Relaxed structures: In0.3125Ga0.6875As0.1875Sb0.8125/Al0.125Ga0.875Sb on GaSb(001)

Each layer is strained to the substrate's lattice, and an alloy is one quasirandom cell.

A superlattice of the two layers (Al4As4Ga35In9Sb44), relaxed in r2SCAN:
96
Lattice="8.6394 0 0 0 8.6394 0 0 0 36.965" pbc="T T T"
Ga 8.584 4.363 0.845
In 0.058 8.638 0.768
In 4.258 8.626 0.769
In 4.388 4.345 0.862
As 6.587 4.411 2.318
Sb 2.072 4.326 2.442
Sb 6.481 8.557 2.389
Sb 2.155 0.014 2.588
Ga 6.505 6.372 3.829
In 6.518 2.272 3.87
Ga 2.132 2.222 4.048
Ga 2.147 6.435 4.022
Sb 4.391 6.424 5.427
Sb 4.292 2.205 5.541
Sb 8.576 6.44 5.461
Sb 0.034 2.191 5.627
Ga 4.353 8.603 6.948
Ga 8.615 8.576 7.001
Ga 4.432 4.35 7.059
Ga 8.526 4.379 7.104
Sb 2.178 4.431 8.441
As 6.458 4.353 8.517
Sb 2.174 8.518 8.468
Sb 6.474 8.636 8.533
Ga 6.489 2.288 9.919
In 2.129 2.183 10.034
Ga 6.403 6.385 9.991
Ga 2.248 6.438 10.087
As 4.345 6.427 11.407
Sb 4.442 2.19 11.534
Sb 8.624 6.372 11.496
Sb 8.496 2.3 11.624
In 4.346 8.493 13.025
In 4.396 4.447 13.149
In 8.609 8.611 13.123
Ga 8.538 4.39 13.232
Sb 2.083 4.34 14.741
As 6.544 4.463 14.695
Sb 6.449 8.504 14.809
Sb 2.184 8.629 14.792
In 6.473 2.287 16.188
Ga 2.172 2.182 16.277
Ga 6.5 6.349 16.285
Ga 2.143 6.463 16.299
Sb 0.068 2.177 17.849
Sb 0 6.444 17.829
Sb 4.32 6.426 17.799
Sb 4.256 2.195 17.868
Ga 4.32 8.611 19.308
Al 8.636 8.625 19.34
Ga 0.029 4.319 19.38
Ga 4.291 4.332 19.397
Sb 2.156 4.325 20.931
Sb 6.484 4.318 20.87
Sb 2.174 8.617 20.866
Sb 6.463 8.627 20.859
Ga 2.167 2.137 22.405
Al 6.476 2.15 22.399
Ga 2.162 6.488 22.428
Ga 6.478 6.474 22.394
Sb 0.008 2.148 23.928
Sb 4.315 2.153 23.934
Sb 4.327 6.478 23.929
Sb 8.632 6.483 23.93
Ga 0.002 4.316 25.448
Ga 4.318 4.317 25.445
Ga -0.001 8.635 25.457
Ga 4.32 8.634 25.451
Sb 2.166 4.319 26.966
Sb 6.474 4.315 26.967
Sb 2.163 8.632 26.967
Sb 6.476 8.635 26.967
Ga 2.169 2.155 28.481
Ga 6.47 2.152 28.483
Ga 2.167 6.476 28.485
Ga 6.472 6.479 28.487
Sb 4.32 2.146 30.017
Sb 8.638 2.158 29.984
Sb 0.003 6.478 29.991
Sb 4.317 6.492 30.02
Al 0.006 0.001 31.528
Ga 4.326 4.319 31.514
Ga 8.634 4.316 31.492
Ga 4.312 0.001 31.574
Sb 2.152 4.311 33.003
Sb 6.487 4.322 33.027
Sb 2.142 0.014 33.104
Sb 6.496 8.636 33.075
Ga 2.135 2.213 34.6
Al 6.498 2.178 34.592
Ga 2.139 6.435 34.551
Ga 6.498 6.462 34.576
Sb 4.304 6.454 36.031
Sb 4.313 2.193 36.072
Sb 0.013 6.391 36.114
Sb 8.638 2.285 36.165
